Relaxed structures from a DFT study of Hf(NEtMe)4 adsorbed on bare Ir(111)

They can include metastable forms and reference structures, such as a clean host or a free molecule. Learned potentials proposed many of the starting structures, and made any amorphous part.

A slab (C12H32HfIr100N4), relaxed in r2SCAN+rVV10 with the first 50 atoms held:
149
Lattice="13.5546 0 0 -6.7773 11.7386 0 0 0 31" pbc="T T F"
Ir 0 1.565 5
Ir 2.711 1.565 5
Ir 5.422 1.565 5
Ir 8.133 1.565 5
Ir 10.844 1.565 5
Ir -1.355 3.913 5
Ir 1.355 3.913 5
Ir 4.066 3.913 5
Ir 6.777 3.913 5
Ir 9.488 3.913 5
Ir -2.711 6.261 5
Ir 0 6.261 5
Ir 2.711 6.261 5
Ir 5.422 6.261 5
Ir 8.133 6.261 5
Ir -4.066 8.608 5
Ir -1.355 8.608 5
Ir 1.355 8.608 5
Ir 4.066 8.608 5
Ir 6.777 8.608 5
Ir -5.422 10.956 5
Ir -2.711 10.956 5
Ir 0 10.956 5
Ir 2.711 10.956 5
Ir 5.422 10.956 5
Ir 1.355 0.783 7.213
Ir 4.066 0.783 7.213
Ir 6.777 0.783 7.213
Ir 9.488 0.783 7.213
Ir 12.199 0.783 7.213
Ir 0 3.13 7.213
Ir 2.711 3.13 7.213
Ir 5.422 3.13 7.213
Ir 8.133 3.13 7.213
Ir 10.844 3.13 7.213
Ir -1.355 5.478 7.213
Ir 1.355 5.478 7.213
Ir 4.066 5.478 7.213
Ir 6.777 5.478 7.213
Ir 9.488 5.478 7.213
Ir -2.711 7.826 7.213
Ir 0 7.826 7.213
Ir 2.711 7.826 7.213
Ir 5.422 7.826 7.213
Ir 8.133 7.826 7.213
Ir -4.066 10.174 7.213
Ir -1.355 10.174 7.213
Ir 1.355 10.174 7.213
Ir 4.066 10.174 7.213
Ir 6.777 10.174 7.213
Ir -0.003 0.005 9.391
Ir 2.711 0 9.387
Ir 5.422 0.001 9.388
Ir 8.133 0.003 9.39
Ir 10.842 0.008 9.397
Ir 9.496 2.346 9.382
Ir -1.356 2.366 9.415
Ir 1.354 2.353 9.387
Ir 4.067 2.35 9.386
Ir 6.78 2.352 9.384
Ir -2.708 4.695 9.426
Ir -0.021 4.686 9.42
Ir 2.708 4.698 9.391
Ir 5.425 4.698 9.391
Ir 8.138 4.71 9.411
Ir -1.352 7.04 9.378
Ir 1.35 7.041 9.392
Ir 4.073 7.043 9.392
Ir 6.799 7.032 9.422
Ir 9.481 7.032 9.407
Ir -5.421 9.388 9.387
Ir -2.714 9.387 9.388
Ir -0.002 9.39 9.39
Ir 2.71 9.39 9.382
Ir 5.424 9.385 9.386
Ir 0.019 1.558 11.556
Ir 2.717 1.563 11.562
Ir 5.42 1.565 11.563
Ir 8.121 1.558 11.559
Ir 10.828 1.552 11.565
Ir 1.372 3.908 11.561
Ir 4.059 3.911 11.566
Ir 6.767 3.898 11.557
Ir 9.465 3.893 11.584
Ir -2.7 6.284 11.588
Ir 0.006 6.284 11.553
Ir 2.713 6.266 11.565
Ir 5.402 6.261 11.563
Ir -4.05 8.628 11.554
Ir -1.354 8.619 11.562
Ir 1.359 8.613 11.566
Ir 4.061 8.614 11.565
Ir 6.766 8.632 11.555
Ir 2.705 10.946 11.562
Ir 5.426 10.945 11.559
Ir -5.422 10.966 11.562
Ir -2.708 10.962 11.564
Ir 0 10.956 11.564
Ir 8.126 6.27 11.738
Ir -1.359 3.914 11.763
H 10.685 1.755 13.642
N -1.366 3.962 13.91
H -0.319 5.819 13.945
H 6.024 6.327 13.89
N 8.136 6.345 13.865
H -4.365 8.183 13.898
H 7.814 2.816 13.97
H -1.639 7.611 13.998
H -0.133 2.275 14.089
H 6.79 4.761 14.129
Hf 10.092 5.053 14.127
H 7.424 8.341 14.07
H 0.708 4.39 14.151
H 11.872 0.584 14.28
C 8.298 7.723 14.342
C -0.274 4.824 14.398
C 6.867 5.816 14.408
C 11.422 1.561 14.454
C -1.076 2.641 14.533
H 8.701 1.624 14.893
C 8.207 2.606 14.971
C -1.849 7.59 15.072
H 10.807 1.505 15.348
N 9.207 3.623 15.292
H -2.331 8.547 15.325
N -2.711 6.471 15.413
H 8.423 7.749 15.427
H -0.35 4.941 15.486
H 6.365 1.697 15.56
H -0.852 2.833 15.592
H -0.882 7.556 15.589
C 7.039 2.468 15.939
C 6.663 5.983 15.908
H 6.472 3.393 16.032
H 5.734 5.483 16.185
H 6.568 7.028 16.199
H 7.477 5.525 16.474
C 9.751 3.429 16.629
H 10.709 3.941 16.746
H 9.926 2.364 16.836
C -3.168 6.592 16.794
H 7.364 2.163 16.936
H -3.596 7.597 16.943
H 9.569 5.89 16.972
H 9.08 3.796 17.419
H -1.61 5.398 17.733
C -2.08 6.378 17.844
H -1.298 7.133 17.768
H -2.506 6.44 18.848

A slab (C12H32HfIr100N4), relaxed in r2SCAN+rVV10 with the first 50 atoms held:
149
Lattice="13.5546 0 0 -6.7773 11.7386 0 0 0 31" pbc="T T F"
Ir 0 1.565 5
Ir 2.711 1.565 5
Ir 5.422 1.565 5
Ir 8.133 1.565 5
Ir 10.844 1.565 5
Ir -1.355 3.913 5
Ir 1.355 3.913 5
Ir 4.066 3.913 5
Ir 6.777 3.913 5
Ir 9.488 3.913 5
Ir -2.711 6.261 5
Ir 0 6.261 5
Ir 2.711 6.261 5
Ir 5.422 6.261 5
Ir 8.133 6.261 5
Ir -4.066 8.608 5
Ir -1.355 8.608 5
Ir 1.355 8.608 5
Ir 4.066 8.608 5
Ir 6.777 8.608 5
Ir -5.422 10.956 5
Ir -2.711 10.956 5
Ir 0 10.956 5
Ir 2.711 10.956 5
Ir 5.422 10.956 5
Ir 1.355 0.783 7.213
Ir 4.066 0.783 7.213
Ir 6.777 0.783 7.213
Ir 9.488 0.783 7.213
Ir 12.199 0.783 7.213
Ir 0 3.13 7.213
Ir 2.711 3.13 7.213
Ir 5.422 3.13 7.213
Ir 8.133 3.13 7.213
Ir 10.844 3.13 7.213
Ir -1.355 5.478 7.213
Ir 1.355 5.478 7.213
Ir 4.066 5.478 7.213
Ir 6.777 5.478 7.213
Ir 9.488 5.478 7.213
Ir -2.711 7.826 7.213
Ir 0 7.826 7.213
Ir 2.711 7.826 7.213
Ir 5.422 7.826 7.213
Ir 8.133 7.826 7.213
Ir -4.066 10.174 7.213
Ir -1.355 10.174 7.213
Ir 1.355 10.174 7.213
Ir 4.066 10.174 7.213
Ir 6.777 10.174 7.213
Ir -0.001 0.009 9.394
Ir 2.709 0.001 9.381
Ir 5.42 0 9.384
Ir 8.134 -0.001 9.384
Ir 10.846 0.002 9.38
Ir 6.777 2.349 9.383
Ir -1.346 2.367 9.417
Ir 1.351 2.366 9.412
Ir 4.063 2.353 9.379
Ir 9.493 2.352 9.381
Ir -2.689 4.693 9.408
Ir 2.689 4.691 9.409
Ir 5.421 4.698 9.378
Ir 8.133 4.699 9.379
Ir -4.06 7.041 9.39
Ir -1.34 7.024 9.414
Ir 1.343 7.026 9.412
Ir 4.06 7.04 9.389
Ir 6.777 7.049 9.372
Ir -2.711 9.388 9.382
Ir 0 9.384 9.383
Ir 2.711 9.388 9.379
Ir 5.424 9.391 9.375
Ir 8.13 9.39 9.375
Ir 0.002 4.692 9.527
Ir 2.735 1.532 11.541
Ir 10.822 1.534 11.543
Ir 4.105 3.911 11.535
Ir 9.448 3.907 11.535
Ir -2.735 6.279 11.547
Ir 2.742 6.28 11.549
Ir -1.368 8.64 11.545
Ir 1.37 8.642 11.543
Ir -0.001 1.533 11.563
Ir 5.435 1.557 11.556
Ir 8.12 1.556 11.556
Ir 6.777 3.914 11.557
Ir 5.431 6.267 11.556
Ir 8.124 6.269 11.555
Ir -4.076 8.612 11.559
Ir 4.076 8.614 11.559
Ir 6.778 8.608 11.555
Ir -5.418 10.942 11.556
Ir 5.419 10.944 11.56
Ir -2.709 10.954 11.559
Ir 0.001 10.97 11.557
Ir 2.714 10.955 11.559
Ir -1.436 3.872 11.815
Ir 1.432 3.858 11.793
Ir 0.002 6.345 11.8
H 0.424 1.16 13.819
H 9.542 4.036 13.827
H 2.857 1.79 13.853
H 10.368 1.991 13.923
N 1.873 3.661 13.945
H 3.966 4.033 13.912
H -3.051 5.488 13.884
H -1.242 8.499 13.902
H 1.108 8.613 13.86
N -1.945 3.7 14.002
H 2.978 5.485 13.991
N 0.008 6.804 13.983
H 12.091 1.631 14.088
H -2.083 6.983 14.081
H 2.103 7.173 14.096
Hf -0.016 4.656 14.166
C 3.042 4.458 14.348
C 10.411 4.502 14.343
C 11.311 2.314 14.395
C -1.208 7.525 14.435
C 1.158 7.63 14.373
C 2.126 2.31 14.508
C 0.933 1.432 14.755
H 1.265 0.489 15.196
H 0.222 1.897 15.439
H 3.152 4.443 15.437
H 1.15 7.832 15.447
H 11.171 2.23 15.478
H 2.642 2.464 15.464
C 10.071 4.665 15.815
H 9.176 5.289 15.877
C -1.323 7.77 15.934
H -2.334 8.126 16.142
H 1.637 6.006 16.18
H 9.848 3.72 16.31
N 0.097 4.561 16.255
H -0.63 8.53 16.294
H -2.681 5.165 16.356
H -1.16 6.848 16.495
H -1.365 3.173 16.755
C 1.114 5.376 16.898
C -0.616 3.784 17.256
H 1.881 4.776 17.403
H 0.909 2.25 17.518
H 0.676 6.046 17.657
H -1.175 4.461 17.928
C 0.252 2.874 18.128
H -0.386 2.217 18.721
H 0.873 3.44 18.823

The free adsorbate (C12H32HfN4), relaxed in r2SCAN+rVV10:
49
C12H32HfN4
Hf 0.224 0.01 -0.196
C 1.708 1.456 3.405
C 0.383 1.31 2.66
N 0.493 1.455 1.219
C 0.776 2.813 0.797
H 2.43 0.721 3.044
H 2.14 2.449 3.268
H 1.566 1.303 4.477
H -0.335 2.048 3.054
H -0.041 0.324 2.876
H 0.734 2.888 -0.295
H 0.04 3.525 1.202
H 1.772 3.161 1.104
C -2.755 -2.444 1.59
C -1.779 -2.382 0.417
N -0.566 -1.641 0.693
C 0.319 -2.29 1.641
H -3.034 -1.436 1.905
H -2.32 -2.958 2.448
H -3.662 -2.981 1.308
H -1.526 -3.411 0.107
H -2.277 -1.916 -0.439
H -0.087 -2.325 2.661
H 1.274 -1.749 1.704
H 0.555 -3.322 1.34
C -2.707 2.513 -1.08
C -2.36 1.027 -1.056
N -1.057 0.694 -1.614
C -0.943 0.924 -3.035
H -2.762 2.892 -2.101
H -1.951 3.087 -0.542
H -3.676 2.689 -0.609
H -2.389 0.682 -0.01
H -3.148 0.457 -1.576
H -1.014 1.986 -3.305
H -1.731 0.393 -3.593
H 0.023 0.563 -3.392
C 1.163 -2.397 -2.196
C 2.343 -1.467 -1.969
N 2.027 -0.35 -1.1
C 3.183 0.508 -0.922
H 1.426 -3.184 -2.903
H 0.305 -1.854 -2.608
H 0.844 -2.868 -1.264
H 2.696 -1.085 -2.942
H 3.186 -2.045 -1.554
H 3.539 0.911 -1.882
H 4.026 -0.035 -0.468
H 2.948 1.351 -0.27

A slab (C12H32HfIr100N4), relaxed in rev-vdW-DF2 with the first 50 atoms held:
149
Lattice="13.6427 0 0 -6.8213 11.8149 0 0 0 31.2015" pbc="T T F"
Ir 0 1.575 5.032
Ir 2.729 1.575 5.032
Ir 5.457 1.575 5.032
Ir 8.186 1.575 5.032
Ir 10.914 1.575 5.032
Ir -1.364 3.938 5.032
Ir 1.364 3.938 5.032
Ir 4.092 3.938 5.032
Ir 6.821 3.938 5.032
Ir 9.55 3.938 5.032
Ir -2.729 6.302 5.032
Ir 0 6.302 5.032
Ir 2.729 6.302 5.032
Ir 5.457 6.302 5.032
Ir 8.186 6.302 5.032
Ir -4.092 8.664 5.032
Ir -1.364 8.664 5.032
Ir 1.364 8.664 5.032
Ir 4.092 8.664 5.032
Ir 6.821 8.664 5.032
Ir -5.457 11.027 5.032
Ir -2.729 11.027 5.032
Ir 0 11.027 5.032
Ir 2.729 11.027 5.032
Ir 5.457 11.027 5.032
Ir 1.364 0.788 7.26
Ir 4.092 0.788 7.26
Ir 6.821 0.788 7.26
Ir 9.55 0.788 7.26
Ir 12.278 0.788 7.26
Ir 0 3.15 7.26
Ir 2.729 3.15 7.26
Ir 5.457 3.15 7.26
Ir 8.186 3.15 7.26
Ir 10.914 3.15 7.26
Ir -1.364 5.514 7.26
Ir 1.364 5.514 7.26
Ir 4.092 5.514 7.26
Ir 6.821 5.514 7.26
Ir 9.55 5.514 7.26
Ir -2.729 7.877 7.26
Ir 0 7.877 7.26
Ir 2.729 7.877 7.26
Ir 5.457 7.877 7.26
Ir 8.186 7.877 7.26
Ir -4.092 10.24 7.26
Ir -1.364 10.24 7.26
Ir 1.364 10.24 7.26
Ir 4.092 10.24 7.26
Ir 6.821 10.24 7.26
Ir 2.728 0 9.448
Ir 5.457 0.001 9.448
Ir 8.185 0.003 9.45
Ir 1.362 2.368 9.448
Ir 4.093 2.365 9.447
Ir 6.823 2.367 9.444
Ir 9.557 2.361 9.441
Ir -1.363 7.085 9.441
Ir -5.457 9.449 9.448
Ir -2.731 9.448 9.446
Ir 5.458 9.447 9.446
Ir -0.002 9.451 9.449
Ir 2.728 9.451 9.444
Ir -0.003 0.005 9.451
Ir 10.913 0.007 9.454
Ir -1.364 2.383 9.476
Ir -2.724 4.724 9.486
Ir -0.022 4.716 9.482
Ir 2.725 4.729 9.451
Ir 5.46 4.728 9.451
Ir 8.191 4.741 9.472
Ir 1.359 7.087 9.451
Ir 4.099 7.089 9.451
Ir 6.843 7.077 9.484
Ir 9.541 7.077 9.47
Ir 0.018 1.569 11.631
Ir 2.734 1.573 11.638
Ir 5.455 1.574 11.638
Ir 8.174 1.568 11.633
Ir 10.897 1.563 11.635
Ir 1.38 3.933 11.636
Ir 4.084 3.937 11.641
Ir 6.81 3.921 11.631
Ir 0.005 6.327 11.627
Ir 2.729 6.306 11.64
Ir 5.435 6.303 11.638
Ir -4.077 8.684 11.628
Ir -1.364 8.675 11.637
Ir 1.366 8.67 11.641
Ir 4.087 8.67 11.64
Ir 6.809 8.688 11.631
Ir -5.458 11.036 11.638
Ir -2.726 11.032 11.639
Ir -0.001 11.027 11.639
Ir 2.724 11.02 11.638
Ir 5.46 11.018 11.636
Ir 9.529 3.918 11.662
Ir -2.721 6.322 11.666
Ir -1.369 3.938 11.845
Ir 8.179 6.307 11.813
H 10.84 1.709 13.777
H 7.967 2.733 14.013
N -1.369 4.002 14.01
H -0.355 5.891 14.011
H 6.054 6.308 13.964
N 8.176 6.354 13.957
H -4.432 8.212 14.011
H -1.739 7.634 14.1
H -0.092 2.336 14.182
H 0.707 4.476 14.239
H 6.845 4.739 14.181
Hf 10.142 5.049 14.235
H 7.432 8.347 14.166
C 8.316 7.734 14.448
H 12.051 0.602 14.481
C -0.289 4.897 14.483
C 6.907 5.797 14.485
C 11.569 1.58 14.615
C -1.038 2.689 14.647
H 8.831 1.576 15.026
C 8.305 2.554 15.048
C -1.938 7.615 15.184
N 9.267 3.603 15.405
H -2.438 8.572 15.438
H 10.955 1.546 15.52
N -2.779 6.48 15.543
H 8.425 7.755 15.544
H 6.462 1.578 15.556
H -0.366 5.029 15.578
H -0.79 2.905 15.705
H -0.958 7.603 15.697
C 7.077 2.404 15.947
H 6.455 3.307 15.957
C 6.686 5.933 15.99
H 5.755 5.41 16.251
H 6.571 6.979 16.303
H 7.505 5.474 16.562
C 9.768 3.419 16.766
H 10.725 3.94 16.917
C -3.23 6.601 16.931
H 7.346 2.156 16.984
H 9.943 2.348 16.982
H 9.593 5.891 17.118
H -3.666 7.612 17.079
H 9.061 3.785 17.536
H -1.66 5.406 17.876
H -1.344 7.155 17.894
C -2.132 6.395 17.98
H -2.557 6.466 18.992

A slab (C12H32HfIr100N4), relaxed in vdW-DF2 with the first 50 atoms held:
149
Lattice="14.0913 0 0 -7.0457 12.2034 0 0 0 32.2276" pbc="T T F"
Ir 0 1.627 5.198
Ir 2.818 1.627 5.198
Ir 5.637 1.627 5.198
Ir 8.455 1.627 5.198
Ir 11.273 1.627 5.198
Ir -1.409 4.068 5.198
Ir 1.409 4.068 5.198
Ir 4.227 4.068 5.198
Ir 7.045 4.068 5.198
Ir 9.864 4.068 5.198
Ir -2.818 6.509 5.198
Ir 0 6.509 5.198
Ir 2.818 6.509 5.198
Ir 5.637 6.509 5.198
Ir 8.455 6.509 5.198
Ir -4.227 8.949 5.198
Ir -1.409 8.949 5.198
Ir 1.409 8.949 5.198
Ir 4.227 8.949 5.198
Ir 7.045 8.949 5.198
Ir -5.637 11.39 5.198
Ir -2.818 11.39 5.198
Ir 0 11.39 5.198
Ir 2.818 11.39 5.198
Ir 5.637 11.39 5.198
Ir 1.409 0.814 7.499
Ir 4.227 0.814 7.499
Ir 7.045 0.814 7.499
Ir 9.864 0.814 7.499
Ir 12.682 0.814 7.499
Ir 0 3.254 7.499
Ir 2.818 3.254 7.499
Ir 5.637 3.254 7.499
Ir 8.455 3.254 7.499
Ir 11.273 3.254 7.499
Ir -1.409 5.695 7.499
Ir 1.409 5.695 7.499
Ir 4.227 5.695 7.499
Ir 7.045 5.695 7.499
Ir 9.864 5.695 7.499
Ir -2.818 8.136 7.499
Ir 0 8.136 7.499
Ir 2.818 8.136 7.499
Ir 5.637 8.136 7.499
Ir 8.455 8.136 7.499
Ir -4.227 10.577 7.499
Ir -1.409 10.577 7.499
Ir 1.409 10.577 7.499
Ir 4.227 10.577 7.499
Ir 7.045 10.577 7.499
Ir 1.401 2.449 9.749
Ir 4.225 2.444 9.75
Ir 7.047 2.448 9.747
Ir 9.869 2.447 9.744
Ir -1.414 7.315 9.747
Ir -2.824 9.759 9.747
Ir 2.815 9.765 9.746
Ir 5.635 9.759 9.748
Ir 2.815 0.001 9.75
Ir 5.633 0.003 9.751
Ir 8.452 0.005 9.752
Ir 11.27 0.011 9.757
Ir 14.085 0.006 9.754
Ir -1.413 2.469 9.783
Ir -2.817 4.881 9.799
Ir -0.029 4.872 9.789
Ir 2.811 4.886 9.755
Ir 5.64 4.886 9.753
Ir 8.462 4.901 9.785
Ir 1.4 7.321 9.753
Ir 4.23 7.325 9.752
Ir 7.071 7.308 9.795
Ir 9.851 7.306 9.782
Ir -0.004 9.763 9.751
Ir 8.453 9.758 9.752
Ir 0.019 1.622 12.007
Ir 2.822 1.625 12.018
Ir 5.633 1.627 12.019
Ir 8.443 1.621 12.009
Ir 11.25 1.62 12.003
Ir 7.031 4.048 12.009
Ir 1.424 4.059 12.013
Ir 4.216 4.068 12.022
Ir 0.003 6.54 12
Ir 2.818 6.515 12.02
Ir 5.606 6.512 12.009
Ir -4.21 8.973 12.004
Ir -1.412 8.961 12.015
Ir 1.41 8.955 12.022
Ir 4.218 8.957 12.019
Ir 7.029 8.976 12.007
Ir -5.642 11.4 12.02
Ir -2.818 11.394 12.02
Ir -0.003 11.391 12.018
Ir 2.814 11.387 12.019
Ir 5.637 11.381 12.016
Ir 9.85 4.055 12.073
Ir -2.814 6.524 12.065
Ir -1.411 4.062 12.312
Ir 8.437 6.516 12.261
H 11.373 1.711 14.352
H -0.428 6.071 14.539
N 8.462 6.531 14.488
H 8.337 2.873 14.555
N -1.43 4.164 14.557
H 6.33 6.488 14.562
H -4.631 8.421 14.552
H 7.107 4.921 14.722
H -1.877 7.816 14.655
H 7.701 8.526 14.739
H -0.104 2.529 14.806
H 0.646 4.692 14.798
Hf 10.471 5.201 14.777
C -0.346 5.101 15.023
C 7.174 5.963 15.037
C 8.592 7.935 14.994
H 12.583 0.74 15.179
C 12.038 1.686 15.224
C -1.058 2.853 15.24
H 9.197 1.708 15.541
C 8.66 2.668 15.575
C -2.076 7.814 15.726
H 6.812 1.667 16.039
N 9.618 3.736 15.982
H -2.595 8.754 15.966
H 11.406 1.673 16.106
H -0.432 5.245 16.106
N -2.904 6.649 16.11
H 8.715 7.942 16.078
H -1.108 7.826 16.242
H -0.847 3.105 16.287
C 7.41 2.48 16.459
H 6.787 3.373 16.488
C 6.989 6.063 16.566
H 6.075 5.526 16.832
H 6.869 7.094 16.9
H 7.818 5.608 17.108
C 10.088 3.526 17.373
H 7.667 2.207 17.485
H 11.038 4.032 17.549
C -3.336 6.776 17.524
H 10.246 2.459 17.572
H 9.949 6.069 17.723
H -3.765 7.779 17.674
H 9.367 3.89 18.116
H -1.748 5.582 18.45
H -1.429 7.32 18.464
C -2.211 6.566 18.562
H -2.62 6.638 19.573
